Relaxed structures: I4/mmm ZrAl3(001) on P63mc InN(10-10)

6 cells of ZrAl3(001) on 5 of InN(10-10), with [1-10] along [0001]; the film is strained by +4.5% and +1.3% in the plane and −1.7% along its normal. The learned potential PET-MAD placed the film on the substrate, for up to three pairs of terminations. DFT then relaxed up to 6 Å on each side of the interface, with the rest of the substrate held and the rest of the film rigid, and the same atoms of each slab alone.

The interface (72 Al, 80 In, 80 N and 24 Zr atoms), relaxed in r2SCAN+rVV10:
256
Lattice="0 5.723 0 -17.7021 0 0 0 0 53.76" pbc="T T F"
N -15.933 3.538 7.223
N -12.393 3.538 7.223
N -8.852 3.538 7.223
N -5.312 3.538 7.223
N -1.771 3.538 7.223
In -15.934 5.551 7.512
In -12.393 5.551 7.512
In -8.853 5.551 7.512
In -5.313 5.551 7.512
In -1.772 5.551 7.512
N -14.163 0.724 8.238
N -10.623 0.724 8.238
N -7.083 0.724 8.238
N -3.542 0.724 8.238
N -0.002 0.724 8.238
In -14.162 2.881 8.154
In -10.621 2.881 8.154
In -7.081 2.881 8.154
In -3.541 2.881 8.154
In 0 2.881 8.154
N -14.162 3.559 10.271
N -10.622 3.559 10.271
N -7.081 3.559 10.271
N -3.541 3.559 10.271
N -0.001 3.559 10.271
In -14.163 5.714 10.339
In -10.622 5.714 10.339
In -7.082 5.714 10.339
In -3.542 5.714 10.339
In -0.001 5.714 10.339
N -15.933 0.715 11.299
N -12.393 0.715 11.299
N -8.852 0.715 11.299
N -5.312 0.715 11.299
N -1.772 0.715 11.299
In -15.932 2.888 11.289
In -12.392 2.888 11.289
In -8.851 2.888 11.289
In -5.311 2.888 11.289
In -1.771 2.888 11.289
In -15.932 0.011 13.344
In -12.392 0.011 13.344
In -8.851 0.011 13.344
In -5.311 0.011 13.344
In -1.77 0.011 13.344
N -15.932 3.566 13.344
N -12.392 3.566 13.344
N -8.851 3.566 13.344
N -5.311 3.566 13.344
N -1.77 3.566 13.344
N -14.162 0.705 14.366
N -10.621 0.705 14.366
N -7.081 0.705 14.366
N -3.54 0.705 14.366
N 0 0.705 14.366
In -14.162 2.872 14.366
In -10.621 2.872 14.366
In -7.081 2.872 14.366
In -3.54 2.872 14.366
In 0 2.872 14.366
In -14.162 0.011 16.41
In -10.621 0.011 16.41
In -7.081 0.011 16.41
In -3.54 0.011 16.41
In 0 0.011 16.41
N -14.162 3.566 16.41
N -10.621 3.566 16.41
N -7.081 3.566 16.41
N -3.54 3.566 16.41
N 0 3.566 16.41
N -15.932 0.705 17.432
N -12.392 0.705 17.432
N -8.851 0.705 17.432
N -5.311 0.705 17.432
N -1.77 0.705 17.432
In -15.932 2.872 17.432
In -12.392 2.872 17.432
In -8.851 2.872 17.432
In -5.311 2.872 17.432
In -1.77 2.872 17.432
In -15.932 0.011 19.477
In -12.392 0.011 19.477
In -8.851 0.011 19.477
In -5.311 0.011 19.477
In -1.77 0.011 19.477
N -15.932 3.566 19.477
N -12.392 3.566 19.477
N -8.851 3.566 19.477
N -5.311 3.566 19.477
N -1.77 3.566 19.477
N -14.162 0.705 20.499
N -10.621 0.705 20.499
N -7.081 0.705 20.499
N -3.54 0.705 20.499
N 0 0.705 20.499
In -14.162 2.872 20.499
In -10.621 2.872 20.499
In -7.081 2.872 20.499
In -3.54 2.872 20.499
In 0 2.872 20.499
In -14.162 0.011 22.543
In -10.621 0.011 22.543
In -7.081 0.011 22.543
In -3.54 0.011 22.543
In 0 0.011 22.543
N -14.162 3.566 22.543
N -10.621 3.566 22.543
N -7.081 3.566 22.543
N -3.54 3.566 22.543
N 0 3.566 22.543
N -15.932 0.705 23.565
N -12.392 0.705 23.565
N -8.851 0.705 23.565
N -5.311 0.705 23.565
N -1.77 0.705 23.565
In -15.932 2.872 23.565
In -12.392 2.872 23.565
In -8.851 2.872 23.565
In -5.311 2.872 23.565
In -1.77 2.872 23.565
In -15.912 0.022 25.629
In -12.392 0.019 25.64
In -8.871 0.022 25.629
In -5.31 0.017 25.604
In -1.771 0.017 25.604
N -15.896 3.579 25.595
N -12.392 3.575 25.604
N -8.887 3.579 25.595
N -5.313 3.584 25.569
N -1.768 3.584 25.569
In -17.697 2.881 26.537
In -7.086 2.881 26.536
In -3.541 2.868 26.541
N -17.7 0.72 26.636
N -7.084 0.72 26.636
N -3.541 0.709 26.641
In -14.146 2.878 26.629
In -10.637 2.878 26.629
N -14.144 0.702 26.756
N -10.639 0.702 26.756
N -7.06 3.618 28.523
N -3.541 3.59 28.53
N -0.022 3.619 28.523
In -7.032 0.044 28.685
In -3.541 0.015 28.691
In -0.049 0.045 28.685
N -14.139 3.572 28.664
N -10.644 3.572 28.664
In -14.19 0.01 28.814
In -10.593 0.009 28.814
In -5.31 2.948 29.578
In -1.772 2.948 29.578
In -15.989 2.971 29.627
In -8.794 2.971 29.627
N -5.28 0.736 29.778
N -1.802 0.736 29.778
N -16.007 0.756 29.804
N -8.777 0.756 29.804
In -12.392 2.964 29.826
N -12.392 0.733 30.254
Al -16.42 0.617 31.666
Al -8.364 0.617 31.666
Al -5.109 0.62 31.657
Al -1.973 0.619 31.657
Al -13.676 0.589 31.871
Al -11.109 0.589 31.871
Al -16.784 3.556 32.072
Al -13.864 3.607 32.107
Al -10.921 3.608 32.107
Al -8.002 3.557 32.072
Al -4.995 3.575 32.081
Al -2.088 3.575 32.081
Al -6.52 2.119 33.872
Al -0.563 2.119 33.872
Al -3.541 4.963 33.906
Al -12.392 2.107 33.996
Zr -3.541 2.056 34.012
Al -15.312 4.943 34.009
Al -9.473 4.943 34.009
Zr -6.544 5.017 33.988
Zr -0.539 5.017 33.988
Zr -15.281 2.068 34.054
Zr -9.504 2.069 34.054
Zr -12.393 4.972 34.18
Al -16.82 0.682 36.041
Al -7.965 0.682 36.041
Al -5.028 0.675 36.025
Al -2.054 0.675 36.025
Al -16.82 3.535 36.046
Al -7.964 3.535 36.046
Al -5.027 3.532 36.028
Al -2.055 3.532 36.028
Al -13.878 0.672 36.087
Al -10.906 0.672 36.087
Al -13.886 3.528 36.095
Al -10.899 3.528 36.095
Zr -15.343 2.103 38.053
Zr -9.442 2.103 38.053
Zr -3.541 2.103 38.053
Zr -12.392 4.964 38.053
Zr -6.492 4.964 38.053
Zr -0.591 4.964 38.053
Al -12.391 2.104 38.191
Al -6.491 2.104 38.191
Al -0.59 2.104 38.191
Al -15.342 4.965 38.191
Al -9.441 4.965 38.191
Al -3.54 4.965 38.191
Al -16.815 0.672 40.281
Al -13.865 0.675 40.284
Al -10.914 0.672 40.281
Al -7.964 0.675 40.284
Al -5.013 0.672 40.281
Al -2.064 0.675 40.284
Al -16.815 3.537 40.284
Al -13.864 3.533 40.281
Al -10.915 3.537 40.284
Al -7.964 3.533 40.281
Al -5.014 3.537 40.284
Al -2.063 3.533 40.281
Al -15.341 2.104 42.324
Al -9.44 2.104 42.324
Al -3.539 2.104 42.324
Al -12.39 4.966 42.324
Al -6.49 4.966 42.324
Al -0.589 4.966 42.324
Zr -12.39 2.102 42.509
Zr -6.49 2.102 42.509
Zr -0.589 2.102 42.509
Zr -15.341 4.964 42.509
Zr -9.44 4.964 42.509
Zr -3.539 4.964 42.509
Al -16.817 0.678 44.497
Al -13.868 0.675 44.497
Al -10.917 0.678 44.497
Al -7.968 0.675 44.497
Al -5.016 0.678 44.497
Al -2.067 0.675 44.497
Al -16.819 3.537 44.497
Al -13.867 3.539 44.497
Al -10.918 3.537 44.497
Al -7.966 3.539 44.497
Al -5.017 3.537 44.497
Al -2.066 3.539 44.497
Zr -12.396 2.105 46.422
Zr -6.495 2.105 46.422
Zr -0.594 2.105 46.422
Zr -15.346 4.967 46.422
Zr -9.445 4.967 46.422
Zr -3.545 4.967 46.422
Al -15.348 2.108 46.61
Al -9.447 2.108 46.61
Al -3.546 2.108 46.61
Al -12.397 4.97 46.61
Al -6.497 4.97 46.61
Al -0.596 4.97 46.61

The strained slab of I4/mmm ZrAl3(001) alone (72 Al and 24 Zr atoms), relaxed in r2SCAN+rVV10:
96
Lattice="0 5.723 0 -17.7021 0 0 0 0 28" pbc="T T F"
Al -16.814 0.669 6.66
Al -13.864 0.669 6.66
Al -10.914 0.669 6.66
Al -7.963 0.669 6.661
Al -5.013 0.669 6.661
Al -2.063 0.669 6.661
Al -16.814 3.53 6.661
Al -13.864 3.53 6.66
Al -10.914 3.53 6.661
Al -7.963 3.53 6.661
Al -5.013 3.53 6.661
Al -2.063 3.53 6.66
Al -12.389 2.099 8.714
Al -6.488 2.099 8.714
Al -0.587 2.099 8.714
Al -15.339 4.961 8.714
Al -9.438 4.961 8.714
Al -3.538 4.961 8.714
Zr -15.339 2.099 8.755
Zr -9.438 2.099 8.755
Zr -3.538 2.099 8.755
Zr -12.389 4.961 8.755
Zr -6.488 4.961 8.755
Zr -0.587 4.961 8.755
Al -16.814 0.668 10.787
Al -13.864 0.669 10.787
Al -10.914 0.668 10.787
Al -7.963 0.669 10.787
Al -5.013 0.668 10.787
Al -2.062 0.669 10.787
Al -16.814 3.53 10.787
Al -13.864 3.53 10.787
Al -10.914 3.53 10.787
Al -7.963 3.53 10.787
Al -5.013 3.53 10.787
Al -2.062 3.53 10.787
Zr -15.339 2.099 12.782
Zr -9.438 2.099 12.782
Zr -3.538 2.099 12.782
Zr -12.389 4.961 12.782
Zr -6.488 4.961 12.782
Zr -0.587 4.961 12.782
Al -12.388 2.1 12.92
Al -6.487 2.1 12.92
Al -0.586 2.1 12.92
Al -15.338 4.962 12.92
Al -9.437 4.962 12.92
Al -3.537 4.962 12.92
Al -16.811 0.668 15.01
Al -13.861 0.672 15.013
Al -10.911 0.668 15.01
Al -7.961 0.672 15.013
Al -5.01 0.668 15.01
Al -2.06 0.672 15.013
Al -16.812 3.533 15.013
Al -13.861 3.53 15.01
Al -10.911 3.533 15.013
Al -7.96 3.53 15.01
Al -5.01 3.533 15.013
Al -2.059 3.53 15.01
Al -15.337 2.1 17.053
Al -9.436 2.1 17.053
Al -3.536 2.1 17.053
Al -12.387 4.962 17.053
Al -6.486 4.962 17.053
Al -0.585 4.962 17.053
Zr -12.387 2.099 17.238
Zr -6.486 2.099 17.238
Zr -0.585 2.099 17.238
Zr -15.337 4.96 17.238
Zr -9.436 4.96 17.238
Zr -3.536 4.96 17.238
Al -16.814 0.674 19.226
Al -13.865 0.672 19.226
Al -10.913 0.674 19.226
Al -7.964 0.672 19.226
Al -5.012 0.674 19.226
Al -2.063 0.672 19.226
Al -16.815 3.533 19.226
Al -13.863 3.536 19.226
Al -10.914 3.533 19.226
Al -7.963 3.536 19.226
Al -5.014 3.533 19.226
Al -2.062 3.536 19.226
Zr -12.392 2.102 21.151
Zr -6.492 2.102 21.151
Zr -0.591 2.102 21.151
Zr -15.343 4.963 21.151
Zr -9.442 4.963 21.151
Zr -3.541 4.963 21.151
Al -15.344 2.105 21.338
Al -9.443 2.105 21.338
Al -3.543 2.105 21.338
Al -12.394 4.966 21.338
Al -6.493 4.966 21.338
Al -0.592 4.966 21.338

The interface (72 Al, 80 In, 80 N and 24 Zr atoms), relaxed in r2SCAN+rVV10:
256
Lattice="0 5.723 0 -17.7021 0 0 0 0 53.76" pbc="T T F"
N -15.933 3.538 7.245
N -12.393 3.538 7.245
N -8.852 3.538 7.245
N -5.312 3.538 7.245
N -1.771 3.538 7.245
In -15.934 5.551 7.534
In -12.393 5.551 7.534
In -8.853 5.551 7.534
In -5.313 5.551 7.534
In -1.772 5.551 7.534
In -14.162 2.881 8.176
In -10.621 2.881 8.176
In -7.081 2.881 8.176
In -3.541 2.881 8.176
In 0 2.881 8.176
N -14.163 0.724 8.26
N -10.623 0.724 8.26
N -7.083 0.724 8.26
N -3.542 0.724 8.26
N -0.002 0.724 8.26
N -14.162 3.559 10.293
N -10.622 3.559 10.293
N -7.081 3.559 10.293
N -3.541 3.559 10.293
N -0.001 3.559 10.293
In -14.163 5.714 10.361
In -10.622 5.714 10.361
In -7.082 5.714 10.361
In -3.542 5.714 10.361
In -0.001 5.714 10.361
N -15.933 0.715 11.321
N -12.393 0.715 11.321
N -8.852 0.715 11.321
N -5.312 0.715 11.321
N -1.772 0.715 11.321
In -15.932 2.888 11.311
In -12.392 2.888 11.311
In -8.851 2.888 11.311
In -5.311 2.888 11.311
In -1.771 2.888 11.311
In -15.932 0.011 13.366
In -12.392 0.011 13.366
In -8.851 0.011 13.366
In -5.311 0.011 13.366
In -1.77 0.011 13.366
N -15.932 3.566 13.366
N -12.392 3.566 13.366
N -8.851 3.566 13.366
N -5.311 3.566 13.366
N -1.77 3.566 13.366
N -14.162 0.705 14.388
N -10.621 0.705 14.388
N -7.081 0.705 14.388
N -3.54 0.705 14.388
N 0 0.705 14.388
In -14.162 2.872 14.388
In -10.621 2.872 14.388
In -7.081 2.872 14.388
In -3.54 2.872 14.388
In 0 2.872 14.388
In -14.162 0.011 16.433
In -10.621 0.011 16.433
In -7.081 0.011 16.433
In -3.54 0.011 16.433
In 0 0.011 16.433
N -14.162 3.566 16.433
N -10.621 3.566 16.433
N -7.081 3.566 16.433
N -3.54 3.566 16.433
N 0 3.566 16.433
N -15.932 0.705 17.454
N -12.392 0.705 17.454
N -8.851 0.705 17.454
N -5.311 0.705 17.454
N -1.77 0.705 17.454
In -15.932 2.872 17.454
In -12.392 2.872 17.454
In -8.851 2.872 17.454
In -5.311 2.872 17.454
In -1.77 2.872 17.454
In -15.932 0.011 19.499
In -12.392 0.011 19.499
In -8.851 0.011 19.499
In -5.311 0.011 19.499
In -1.77 0.011 19.499
N -15.932 3.566 19.499
N -12.392 3.566 19.499
N -8.851 3.566 19.499
N -5.311 3.566 19.499
N -1.77 3.566 19.499
N -14.162 0.705 20.521
N -10.621 0.705 20.521
N -7.081 0.705 20.521
N -3.54 0.705 20.521
N 0 0.705 20.521
In -14.162 2.872 20.521
In -10.621 2.872 20.521
In -7.081 2.872 20.521
In -3.54 2.872 20.521
In 0 2.872 20.521
In -14.162 0.011 22.565
In -10.621 0.011 22.565
In -7.081 0.011 22.565
In -3.54 0.011 22.565
In 0 0.011 22.565
N -14.162 3.566 22.565
N -10.621 3.566 22.565
N -7.081 3.566 22.565
N -3.54 3.566 22.565
N 0 3.566 22.565
N -15.932 0.705 23.587
N -12.392 0.705 23.587
N -8.851 0.705 23.587
N -5.311 0.705 23.587
N -1.77 0.705 23.587
In -15.932 2.872 23.587
In -12.392 2.872 23.587
In -8.851 2.872 23.587
In -5.311 2.872 23.587
In -1.77 2.872 23.587
In -15.925 0.032 25.633
In -12.4 0.03 25.649
In -8.851 0 25.618
In -5.301 0.029 25.649
In -1.777 0.032 25.632
N -15.922 3.595 25.609
N -12.415 3.587 25.619
N -8.851 3.562 25.617
N -5.287 3.587 25.619
N -1.78 3.595 25.609
In -14.175 2.912 26.641
In -10.639 2.857 26.578
In -7.063 2.856 26.576
In -3.527 2.912 26.64
In 0 2.88 26.556
N -14.177 0.745 26.721
N -10.605 0.692 26.685
N -7.097 0.692 26.684
N -3.525 0.745 26.72
N 0 0.723 26.675
N -0.001 3.602 28.546
N -10.648 3.545 28.592
N -7.052 3.545 28.59
In -0.001 0.02 28.698
N -14.215 3.667 28.682
N -3.486 3.667 28.681
In -10.584 5.699 28.723
In -7.119 5.698 28.721
In -14.192 0.103 28.779
In -3.51 0.103 28.778
In -8.849 2.835 29.575
N -12.329 0.787 29.736
N -5.375 0.787 29.733
In -16.026 2.994 29.717
In -12.432 3.03 29.697
In -5.269 3.03 29.696
In -1.678 2.995 29.719
N -8.851 0.42 29.999
N -16.021 0.75 29.982
N -1.683 0.751 29.982
Al -14.94 0.965 31.696
Al -2.771 0.963 31.695
Zr -12.083 0.894 31.801
Zr -5.626 0.892 31.796
Zr -0.006 0.909 31.833
Al -8.857 1.159 31.768
Al -0.005 3.793 32.098
Zr -14.682 3.82 32.162
Zr -3.034 3.817 32.161
Zr -8.859 4.045 32.164
Al -11.794 3.802 32.257
Al -5.923 3.801 32.253
Al -16.233 2.363 33.978
Al -10.33 2.402 33.993
Al -7.386 2.401 33.991
Al -1.483 2.362 33.977
Al -16.236 5.285 33.978
Al -1.48 5.284 33.977
Al -10.363 5.363 34.028
Al -7.353 5.363 34.026
Al -13.29 2.37 34.073
Al -4.427 2.369 34.072
Al -13.304 5.29 34.082
Al -4.412 5.288 34.081
Zr -11.8 0.987 36.029
Zr -5.916 0.987 36.029
Zr -0.007 0.967 35.984
Zr -14.784 3.845 36.012
Zr -2.933 3.844 36.012
Zr -8.858 3.871 36.007
Al -0.007 3.831 36.123
Al -11.821 3.852 36.139
Al -5.894 3.852 36.139
Al -14.765 0.979 36.206
Al -8.858 1.002 36.203
Al -2.951 0.979 36.205
Al -16.234 2.417 38.249
Al -10.333 2.417 38.249
Al -4.433 2.417 38.249
Al -13.284 5.278 38.249
Al -7.383 5.278 38.249
Al -1.482 5.278 38.249
Al -13.284 2.42 38.252
Al -7.383 2.42 38.252
Al -1.483 2.42 38.252
Al -16.235 5.282 38.252
Al -10.334 5.282 38.252
Al -4.433 5.282 38.252
Al -11.811 0.988 40.34
Al -5.911 0.988 40.34
Al -0.01 0.988 40.34
Al -14.762 3.849 40.34
Al -8.861 3.849 40.34
Al -2.96 3.849 40.34
Zr -14.762 0.987 40.48
Zr -8.862 0.987 40.48
Zr -2.961 0.987 40.48
Zr -11.812 3.848 40.48
Zr -5.911 3.848 40.48
Zr -0.011 3.848 40.48
Al -16.24 2.418 42.456
Al -13.29 2.419 42.457
Al -10.339 2.418 42.456
Al -7.389 2.419 42.457
Al -4.438 2.418 42.456
Al -1.489 2.419 42.457
Al -16.24 5.28 42.457
Al -13.289 5.28 42.456
Al -10.34 5.28 42.457
Al -7.389 5.28 42.456
Al -4.439 5.28 42.457
Al -1.488 5.28 42.456
Zr -14.766 0.988 44.457
Zr -8.865 0.988 44.457
Zr -2.965 0.988 44.457
Zr -11.816 3.849 44.457
Zr -5.915 3.849 44.457
Zr -0.014 3.849 44.457
Al -11.817 0.989 44.562
Al -5.916 0.989 44.562
Al -0.015 0.989 44.562
Al -14.767 3.85 44.562
Al -8.866 3.85 44.562
Al -2.966 3.85 44.562
Al -16.241 2.422 46.599
Al -13.29 2.418 46.597
Al -10.341 2.422 46.599
Al -7.389 2.418 46.597
Al -4.44 2.422 46.599
Al -1.488 2.418 46.597
Al -16.24 5.279 46.597
Al -13.291 5.284 46.599
Al -10.339 5.279 46.597
Al -7.39 5.284 46.599
Al -4.439 5.279 46.597
Al -1.49 5.284 46.599

The strained slab of I4/mmm ZrAl3(001) alone (72 Al and 24 Zr atoms), relaxed in r2SCAN+rVV10:
96
Lattice="0 5.723 0 -17.7021 0 0 0 0 28" pbc="T T F"
Al -14.761 1.016 6.664
Al -8.861 1.016 6.664
Al -2.96 1.016 6.664
Al -11.81 3.877 6.663
Al -5.91 3.877 6.663
Al -0.009 3.877 6.664
Zr -11.81 1.015 6.831
Zr -5.91 1.016 6.831
Zr -0.009 1.016 6.831
Zr -14.76 3.877 6.831
Zr -8.86 3.877 6.831
Zr -2.959 3.877 6.831
Al -16.235 2.446 8.748
Al -13.285 2.446 8.747
Al -10.335 2.447 8.748
Al -7.384 2.446 8.748
Al -4.434 2.447 8.747
Al -1.484 2.446 8.748
Al -16.235 5.308 8.748
Al -13.285 5.308 8.748
Al -10.335 5.308 8.748
Al -7.384 5.308 8.748
Al -4.434 5.308 8.747
Al -1.484 5.308 8.748
Zr -11.809 1.015 10.752
Zr -5.909 1.015 10.752
Zr -0.008 1.015 10.752
Zr -14.759 3.877 10.752
Zr -8.859 3.877 10.752
Zr -2.958 3.877 10.752
Al -14.759 1.015 10.904
Al -8.858 1.015 10.904
Al -2.958 1.015 10.904
Al -11.809 3.876 10.904
Al -5.908 3.876 10.904
Al -0.007 3.876 10.904
Al -16.233 2.444 12.988
Al -13.283 2.447 12.991
Al -10.332 2.444 12.988
Al -7.383 2.447 12.991
Al -4.432 2.444 12.988
Al -1.482 2.447 12.991
Al -16.234 5.309 12.991
Al -13.283 5.305 12.988
Al -10.333 5.309 12.991
Al -7.382 5.305 12.988
Al -4.432 5.309 12.991
Al -1.481 5.305 12.988
Al -11.81 1.015 15.078
Al -5.91 1.015 15.078
Al -0.009 1.015 15.078
Al -14.761 3.876 15.078
Al -8.86 3.876 15.078
Al -2.959 3.876 15.078
Zr -14.761 1.014 15.219
Zr -8.861 1.014 15.219
Zr -2.96 1.014 15.219
Zr -11.811 3.875 15.219
Zr -5.91 3.875 15.219
Zr -0.01 3.875 15.219
Al -16.239 2.446 17.195
Al -13.289 2.446 17.195
Al -10.338 2.446 17.195
Al -7.388 2.446 17.195
Al -4.437 2.446 17.195
Al -1.488 2.446 17.195
Al -16.239 5.308 17.195
Al -13.289 5.307 17.195
Al -10.339 5.308 17.195
Al -7.388 5.307 17.195
Al -4.438 5.308 17.195
Al -1.487 5.307 17.195
Zr -14.765 1.015 19.196
Zr -8.865 1.015 19.196
Zr -2.964 1.015 19.196
Zr -11.815 3.876 19.196
Zr -5.914 3.876 19.196
Zr -0.013 3.876 19.196
Al -11.816 1.016 19.3
Al -5.915 1.016 19.3
Al -0.014 1.016 19.3
Al -14.766 3.877 19.3
Al -8.865 3.877 19.3
Al -2.965 3.877 19.3
Al -16.241 2.449 21.338
Al -13.289 2.445 21.335
Al -10.34 2.449 21.338
Al -7.388 2.445 21.335
Al -4.439 2.449 21.338
Al -1.487 2.445 21.335
Al -16.239 5.306 21.335
Al -13.29 5.311 21.338
Al -10.338 5.306 21.335
Al -7.389 5.311 21.338
Al -4.438 5.306 21.335
Al -1.489 5.311 21.338
